Relaxed structures: amorphous Ta63Si24Ti13 oxide

A learned potential made each cell by melting and quenching, and DFT then relaxed it at 0 K.

A cell of the glass, with its volume free (O67Si7Ta18Ti4), relaxed in r2SCAN+rVV10:
96
Lattice="11.2723 0 0 0 11.2723 0 0 0 11.2723" pbc="T T T"
Ta 0.353 1.979 0.085
O 5.209 10.56 0.051
O 1.447 0.328 0.201
O 4.128 4.109 0.197
Si 2.553 4.478 0.226
Ti 11.269 7.665 0.238
O 10.078 0.909 0.294
O 10.473 3.638 0.273
O 9.869 8.726 0.326
O 1.342 8.807 0.582
Ta 9.341 5.028 0.745
O 5.343 1.822 0.807
O 1.822 3.146 0.841
O 2.212 5.76 1.14
Si 1.494 10.307 1.195
Ta 8.12 8.723 1.327
Ta 4.487 0.261 1.562
O 8.358 6.735 1.567
O 10.93 6.482 1.734
O 8.432 10.587 1.688
O 3.015 10.326 1.785
Ta 9.945 0.383 2.15
O 0.242 1.786 2.167
O 0.202 10.461 2.185
O 3.28 1.559 2.379
O 8.79 1.948 2.534
O 6.536 8.672 2.474
O 9.263 4.698 2.724
Ti 1.297 5.96 2.731
O 5.592 11.073 2.975
Ta 1.852 2.493 3.124
O 9.234 8.536 3.111
O 1.124 4.283 3.221
Ta 9.277 6.73 3.369
O 6.796 4.076 3.628
Si 5.892 9.585 3.617
O 2.474 6.747 3.765
Ta 8.48 3.19 3.893
O 4.513 9.054 4.241
O 9.761 11.261 4.161
O 10.996 6.676 4.367
O 1.191 1.411 4.522
O 4.951 6.329 4.507
O 7.843 6.524 4.489
O 3.101 3.197 4.553
O 10.244 3.012 4.714
O 6.984 9.906 4.791
Ti 3.636 7.64 4.93
O 7.645 1.668 4.968
Ta 6.356 5.287 5.103
Ta 8.252 11.232 5.193
O 1.81 8.383 5.553
O 8.157 4.238 5.712
Ta 0.175 2.146 5.977
O 5.293 3.905 5.995
Ta 0.255 7.6 5.984
Ta 3.513 3.442 6.363
O 1.409 3.343 6.568
O 4.077 7.538 6.702
O 10.503 8.964 6.73
O 6.406 6.207 6.863
O 9.769 6.151 6.942
O 8.787 10.931 6.939
O 0.473 0.589 7.062
O 9.907 2.552 7.188
Ta 9.192 4.257 7.318
O 3.783 1.862 7.371
O 3.3 5.009 7.475
O 0.905 6.57 7.459
Ta 5.24 6.986 8.121
Ta 9.562 9.834 8.328
Si 0.893 0.405 8.615
O 7.832 4.226 8.555
O 5.957 8.657 8.586
O 2.461 0 8.699
Si 3.817 0.908 8.706
Ti 2.319 5.981 8.739
O 5.169 0.014 8.766
O 10.515 4.639 8.778
Ta 10.508 6.496 8.789
O 9.282 8.068 8.838
O 11.135 10.477 9.123
O 3.623 6.993 9.282
O 8.068 10.564 9.363
O 0.586 1.766 9.462
O 6.01 5.831 9.517
Si 6.843 4.497 9.807
O 0.763 7.162 9.779
Ta 6.297 10.051 9.815
O 5.952 3.162 9.867
O 3.719 1.867 10.025
O 2.022 4.699 9.984
O 9.87 6.265 10.658
Si 4.786 2.743 10.892
O 7.072 8.756 11.039
O 7.74 4.544 11.175

A cell of the glass, with its volume free (O72Si7Ta20Ti4), relaxed in r2SCAN+rVV10:
103
Lattice="11.0639 0 0 0 11.0639 0 0 0 11.0639" pbc="T T T"
O 6.729 7.257 0.078
Ta 6.476 0.737 0.17
O 6.273 9.853 0.278
Ti 2.206 0.935 0.356
O 6.087 4.715 0.92
O 0.64 0.406 1.041
O 8.38 8.793 1.024
O 4.873 0.788 1.256
O 2.396 2.581 1.334
O 9.351 2.861 1.703
Ti 10.916 7.163 1.704
Ta 6.574 8.515 1.829
O 7.513 0.647 1.853
Ta 2.257 4.374 1.901
O 1.014 5.855 2.011
O 4.759 9.156 2.083
O 2.742 10.913 2.074
O 3.923 5.024 2.157
O 0.602 8.781 2.209
Si 4.328 10.703 2.295
O 6.362 6.868 2.685
Ta 5.78 5.05 2.797
O 9.457 6.819 2.772
Ta 0.885 10.565 2.778
O 7.671 4.505 3.046
O 9.997 10.763 2.982
Si 8.755 3.343 3.137
O 7.2 9.452 3.355
Ta 8.262 11.026 3.43
O 1.665 3.8 3.625
O 5.497 3.392 3.77
O 4.884 11.017 3.799
O 0.853 1.227 3.984
O 8.124 2.036 3.987
O 10.074 3.719 3.994
O 2.001 10.041 4.346
O 4.614 5.971 4.377
Si 9.304 7.038 4.369
O 9.386 8.614 4.712
Ta 0.51 2.894 4.83
O 10.581 6.306 5.059
O 8.055 6.362 5.169
Si 5.187 3.246 5.332
Si 4.657 10.37 5.258
O 8.326 0.022 5.392
O 3.595 3.276 5.505
O 4.415 8.771 5.46
O 2.074 7.039 5.679
O 10.902 10.583 5.807
Ta 3.938 6.799 5.867
Ta 1.628 11.018 5.943
O 3.683 0.353 6.033
O 5.972 1.985 6.032
O 10.044 2.104 6.027
Ta 8.242 1.936 6.054
O 1.02 4.335 6.181
O 5.753 4.503 6.198
O 5.942 10.523 6.311
O 1.535 1.907 6.417
O 8.154 3.813 6.418
Ta 9.461 9.449 6.479
Ta 0.563 6.18 6.588
O 5.858 6.959 6.641
Ta 7.263 5.489 6.67
O 7.705 8.798 6.894
Ti 2.666 3.348 7.051
O 10.655 8.12 7.091
O 3.492 5.354 7.179
Ta 5.823 8.759 7.416
O 1.988 9.949 7.424
Ta 5.176 0.889 7.703
O 7.566 1.242 7.81
O 3.891 2.237 7.893
O 3.925 7.766 7.904
O 9.579 10.706 7.984
O 10.382 5.857 8.061
O 4.5 10.184 8.229
O 1.522 6.835 8.304
O 7.353 5.678 8.522
O 1.954 4.249 8.644
Si 8.758 0.688 8.849
Ta 3.171 6.01 9.104
O 6.417 8.6 9.11
Ta 2.715 9.183 9.094
Ta 10.766 7.458 9.187
O 9.091 8.305 9.313
O 9.576 1.946 9.428
O 5.59 1.066 9.534
O 0.848 8.945 9.535
O 4.909 5.414 9.593
O 1.88 2.043 9.971
Si 1.513 3.611 10.09
O 8.045 10.94 10.076
O 3.095 7.576 10.197
O 2.884 10.553 10.347
Ta 6.651 5.588 10.398
Ti 7.8 9.004 10.365
O 0.011 3.753 10.67
O 8.46 4.839 10.656
O 7.449 2.364 10.919
Ta 9.222 3.181 10.903
O 2.395 4.786 10.882
O 10.712 6.865 10.976

A cell of the glass, with its volume free (O67Si7Ta18Ti4), relaxed in r2SCAN+rVV10:
96
Lattice="11.0873 0 0 0 11.0873 0 0 0 11.0873" pbc="T T T"
O 2.103 5.295 0.189
O 1.852 8.518 0.159
O 2.395 1.669 0.282
O 8.166 8.546 0.333
O 4.616 6.902 0.463
Ta 2.769 6.94 0.61
Ta 6.438 7.537 0.612
O 8.529 2.544 0.737
Si 5.226 10.736 0.927
O 5.662 9.202 1.118
O 6.426 0.573 1.526
O 10.28 6.741 1.537
Ta 9.793 8.659 1.571
O 3.847 11.016 1.719
Si 2.932 1.29 1.763
Ta 7.427 2.031 2.145
O 6.335 3.486 2.147
O 6.846 6.557 2.131
O 0.209 9.628 2.176
O 3.844 2.416 2.452
O 2.468 7.05 2.478
O 8.631 9.743 2.629
O 1.66 0.978 2.714
O 3.795 4.934 3.092
Si 10.046 6.244 3.095
O 8.823 1.959 3.42
O 8.72 5.34 3.365
Ti 0.851 10.685 3.516
Ta 4.917 3.507 3.611
Si 7.227 5.937 3.621
O 9.686 7.791 3.56
Si 3.216 6.304 3.722
O 0.157 5.629 3.937
O 6.057 1.669 3.999
O 4.498 7.213 4.127
O 6.492 9.428 4.122
O 6.25 4.852 4.274
Ti 8.359 8.987 4.28
O 2.002 9.724 4.481
O 10.614 0.335 4.559
O 7.301 7.273 4.577
Si 9.22 1.118 4.753
O 8.057 11.033 4.855
Ta 6.07 0.06 4.992
O 2.387 6.008 5.048
Ti 5.508 8.167 5.212
O 4.206 3.099 5.298
O 4.572 9.841 5.297
O 3.032 0.78 5.815
O 1.433 3.489 5.809
Ta 0.711 5.335 5.798
O 9.321 9.015 5.859
O 9.088 2.103 6.008
O 10.113 4.61 6.136
Ta 2.693 10.009 6.287
Ta 2.822 2.53 6.566
O 0.266 7.144 6.642
O 3.079 8.097 6.728
O 6.256 0.165 6.779
O 6.136 7.861 6.889
O 0.936 9.818 6.93
Ta 8.642 3.689 7.026
O 6.787 3.357 7.126
O 8.196 5.609 7.412
Ta 10.34 8.754 7.375
O 1.689 5.43 7.676
O 3.614 3.78 7.807
Ti 1.971 7.261 7.858
O 3.932 10.266 7.902
O 1.908 1.578 8.021
O 5.726 5.464 8.25
Ta 7.038 6.799 8.207
O 4.945 1.703 8.389
O 9.834 10.293 8.433
O 8.865 8.004 8.493
Ta 5.497 10.962 8.619
O 9.202 3.12 8.662
Ta 5.576 3.51 8.696
O 0.693 8.234 8.92
O 7.584 0.51 8.981
O 6.641 9.31 9.177
Ta 2.711 4.747 9.405
O 2.915 6.767 9.404
O 1.38 3.493 9.627
Ta 8.463 9.801 9.704
Ta 1.281 1.538 9.81
O 6.907 2.926 9.869
O 1.365 10.681 9.87
O 10.55 1.601 10.085
Ta 8.582 1.812 10.053
O 4.331 4.114 10.127
O 6.97 6.663 10.143
Si 0.832 9.23 10.217
O 5.021 0.009 10.466
O 10.406 9.166 10.819
O 8.715 0.053 11.03

A cell of the glass, with its volume free (O67Si7Ta18Ti4), relaxed in r2SCAN+rVV10:
96
Lattice="11.0094 0 0 0 11.0094 0 0 0 11.0094" pbc="T T T"
Ta 6.053 0.88 0.119
O 0.889 8.692 0.143
O 9.858 0.857 0.34
O 4.394 0.058 0.427
O 1.134 3.979 0.512
O 9.5 9.104 0.533
O 5.093 2.646 0.58
O 7.316 4.858 0.851
Ta 2.911 1.136 1.088
Ta 5.484 4.42 1.137
O 7.476 1.716 1.151
O 1.348 0.115 1.257
O 1.109 6.361 1.433
O 3.714 5.123 1.501
Ta 7.519 6.725 1.501
Ta 10.861 7.752 1.478
Si 9.023 1.525 1.582
O 9.364 6.59 1.718
O 9.73 2.939 2.004
Ta 2.002 4.806 2.062
O 2.758 2.741 2.176
O 5.929 6.085 2.477
O 7.31 8.327 2.639
O 9.096 0.496 2.841
O 3.894 0.631 2.817
O 0.066 8.66 3.016
O 5.348 3.716 3.14
O 0.697 4.117 3.319
O 8.049 4.729 3.367
Ta 9.708 3.896 3.682
O 2.37 6.116 3.712
Ta 3.995 2.154 3.831
O 4.843 8.529 4.106
Ta 6.287 5.085 4.219
O 10.172 5.791 4.312
O 8.716 2.453 4.409
O 2.986 3.816 4.426
Ta 6.696 8.656 4.415
O 7.569 6.807 4.648
O 2.089 8.7 4.647
O 5.657 1.741 4.698
Ta 8.963 0.599 4.756
Ta 3.378 7.371 4.797
O 7.504 10.362 4.771
O 10.674 10.846 4.801
O 4.877 6.021 4.999
Ti 0.287 9.15 4.95
Ti 1.568 4.58 5.069
Si 9.16 6.693 5.183
O 3.046 1.451 5.345
O 9.706 8.204 5.279
O 10.849 3.534 5.425
O 6.734 3.931 5.681
Si 5.999 2.544 6.07
O 2.244 6.155 6.184
O 6.469 8.358 6.308
O 9.463 1.443 6.548
O 8.979 5.923 6.582
Si 3.125 2.298 6.743
O 4.595 3.014 6.736
O 1.89 3.421 6.734
O 3.919 8.032 6.714
O 0.728 9.241 6.764
O 6.854 1.48 6.932
Ta 10.853 2.538 7.102
Si 5.29 8.759 7.341
O 0.94 1.045 7.362
O 5.241 10.398 7.421
Si 6.455 0.32 7.997
Ta 2.936 6.517 7.954
O 3.168 1.47 8.122
O 10.234 4.165 8.138
O 4.645 5.883 8.183
O 10.813 7.2 8.247
Ta 9.228 5.986 8.444
Ti 0.62 8.779 8.436
O 7.681 10.371 8.43
O 8.357 7.706 8.729
O 2.331 8.023 8.831
O 5.607 8.206 8.823
Si 1.752 1.231 8.921
O 7.478 5.33 8.895
O 1.937 5.224 9.005
O 0.535 2.456 9.14
O 6.036 1.21 9.302
Ti 6.078 6.429 9.328
O 10.067 9.735 9.278
O 1.266 10.742 9.478
Ta 0.52 4.331 9.812
Ta 8.247 9.192 9.88
O 10.168 5.562 10.191
O 2.459 1.73 10.406
O 5.21 5.628 10.654
O 7.207 7.578 10.887
O 7.056 10.302 10.965
Ta 0.049 10.414 10.968

A cell of the glass, with its volume free (O72Si8Ta20Ti3), relaxed in r2SCAN+rVV10:
103
Lattice="11.2163 0 0 0 11.2163 0 0 0 11.2163" pbc="T T T"
O 1.788 5.212 0.176
O 4.416 4.283 0.284
O 7.455 9.61 0.405
O 7.277 3.519 0.599
Ta 6.023 5.017 0.589
O 1.699 0.142 0.666
Si 1.113 6.541 0.763
Ta 6.059 8.258 0.836
O 8.154 1.055 0.864
O 9.963 8.741 0.92
Ta 6.279 0.092 1.143
O 4.827 6.835 1.345
O 9.767 3.355 1.443
O 5.071 9.895 1.35
Si 8.304 2.592 1.453
Ta 9.131 10.33 1.478
O 11.067 6.037 1.671
O 2.191 7.313 1.671
O 10.551 0.299 1.801
Si 0.937 0.331 2.074
O 5.429 1.383 2.293
O 6.313 4.946 2.455
O 6.873 8.048 2.549
O 7.422 10.645 2.612
Ta 10.508 4.558 2.725
O 1.229 1.728 2.824
Ti 3.528 7.001 2.87
O 7.986 2.38 3.073
O 1.323 10.273 3.056
O 9.451 9.424 3.173
O 1.201 4.329 3.422
O 4.116 8.604 3.444
O 8.983 5.307 3.467
O 3.313 2.717 3.922
Si 1.671 2.818 3.947
Si 5.708 4.906 3.948
O 4.231 5.594 3.862
O 3.688 0.038 4.042
Ta 7.823 8.952 3.954
Ta 4.848 1.668 4.076
O 10.396 3.201 4.147
Ta 2.71 9.685 4.179
O 2.087 7.428 4.29
O 5.758 3.352 4.464
Ta 8.884 2.373 4.753
O 10.014 0.829 4.869
O 6.645 5.881 4.883
O 8.681 7.63 4.91
O 7.947 10.52 5.113
Ti 8.79 5.823 5.308
O 10.659 5.829 5.372
O 5.721 0.705 5.521
O 1.312 2.397 5.472
Ta 1.271 6.254 5.563
O 6.238 8.736 5.605
O 8.52 3.946 5.917
O 2.394 9.762 6.009
O 10.961 9.744 6.138
O 2.048 4.735 6.26
Ta 9.543 10.914 6.351
O 8.342 1.533 6.511
Ti 5.972 6.715 6.506
Ta 6.428 10.385 6.502
O 4.269 7.323 6.844
O 1.19 7.379 6.964
O 5.549 5.061 7.144
O 7.957 6.417 7.066
Ta 1.185 3.168 7.264
O 10.544 3.059 7.477
Ta 1.186 9.33 7.529
O 7.994 10.238 7.511
Ta 8.605 2.915 7.913
O 10.25 0.338 7.966
O 6.678 2.891 8.032
O 5.277 10.306 8.045
O 1.96 1.816 8.208
Si 5.585 4.014 8.38
O 6.208 7.395 8.383
O 10.825 8.745 8.497
O 2.689 8.661 8.611
Ta 4.205 7.643 8.741
O 4.156 3.52 8.828
O 1.502 4.389 8.77
O 8.699 4.639 8.793
O 1.256 10.695 8.781
Ta 7.683 6.214 8.997
O 8.774 1.757 9.404
Si 9.981 0.657 9.538
O 6.265 4.91 9.627
O 3.694 6.131 9.578
Si 4.971 10.501 9.646
O 8.997 7.269 9.817
O 3.557 11.168 9.882
Ta 1.881 0.865 10.064
Ta 2.827 4.277 10.097
O 0.009 1.398 10.206
O 5.039 8.9 10.183
Ta 10.304 8.501 10.253
O 9.708 10.486 10.393
O 5.999 0.243 10.46
O 2.479 2.544 10.741
O 0.604 7.493 10.754
O 6.881 6.725 11.068

A cell of the glass, with its volume free (O67Si7Ta18Ti4), relaxed in r2SCAN+rVV10:
96
Lattice="11.0246 0 0 0 11.0246 0 0 0 11.0246" pbc="T T T"
Ta 6.324 2.843 0.078
O 2.37 8.793 0.122
O 7.221 8.137 0.151
O 9.64 1.325 0.338
O 4.336 6.95 0.37
O 4.581 1.877 0.576
O 8.781 6.12 0.788
Ta 0.6 8.689 0.764
O 7.118 1.463 1.177
Si 7.592 7.087 1.336
Ta 3.593 8.144 1.57
O 6.368 6.122 1.797
O 4.437 9.907 1.776
O 1.076 10.263 1.766
O 2.438 1.628 1.975
O 5.779 3.605 1.977
Ta 8.68 1.274 2.241
O 9.083 3.174 2.228
O 1.834 7.53 2.158
Ti 4.055 2.396 2.328
O 8.664 10.385 2.38
O 10.48 8.415 2.486
O 7.952 7.891 2.697
O 10.541 1.205 2.808
Si 6.291 4.891 2.856
Ta 1.211 0.615 3.016
Si 9.068 8.996 3.098
O 4.945 1.133 3.287
O 3.271 3.717 3.269
O 10.259 5.942 3.327
O 4.324 7.679 3.295
Si 4.565 10.584 3.275
O 7.704 4.81 3.617
Ti 0.77 6.906 3.627
O 0.306 3.479 3.71
Ta 9.546 4.286 3.724
O 3.004 10.5 3.82
O 7.963 1.6 4.071
O 5.318 5.003 4.137
O 1.785 5.605 4.198
O 5.486 9.811 4.327
Ta 1.931 3.66 4.612
O 2.039 1.69 4.686
O 8.978 9.28 4.724
O 0.6 10.669 4.682
Ti 4.924 8.128 5.028
O 0.793 7.869 5.148
O 9.563 4.074 5.613
Ta 2.185 10.675 5.626
O 3.23 8.791 5.728
Ta 7.249 1.659 5.792
O 5.831 2.87 5.946
O 3.306 4.109 6.047
Ta 5.194 4.775 6.016
O 4.613 6.601 5.954
O 6.636 8.208 6.147
Si 1.826 8.068 6.381
O 7.081 10.931 6.386
O 0.96 4.156 6.483
Ta 8.26 9.325 6.482
O 2.924 0.784 6.943
O 8.543 2.278 6.908
O 6.844 5.323 6.852
O 8.948 7.612 6.974
O 1.397 9.511 7.028
O 0.388 1.783 7.142
O 2.042 6.71 7.188
Ta 10.252 3.291 7.254
Ta 2.387 4.856 7.723
Ta 7.35 6.887 7.817
O 9.412 10.361 7.806
O 4.356 4.851 7.978
Ta 1.865 1.376 8.417
O 10.344 4.698 8.521
O 7.341 8.81 8.527
O 2.087 3.204 8.745
O 5.635 6.964 8.82
O 9.747 2.125 9.084
O 8.388 6.217 9.216
Ta 9.777 0.013 9.527
O 0.664 0.409 9.452
O 3.297 0.618 9.485
O 2.611 5.666 9.513
O 6.017 1.679 9.611
Ta 4.479 5.872 9.774
Si 7.028 9.306 10.05
O 5.514 9.858 10.185
O 8.056 10.55 10.233
Ti 4.8 0.503 10.33
Ta 9.89 5.664 10.318
O 5.394 4.433 10.483
Si 9.545 2.753 10.591
O 8.068 3.467 10.585
O 10.456 9.562 10.601
O 0.102 6.956 10.762
O 10.529 3.977 11.003
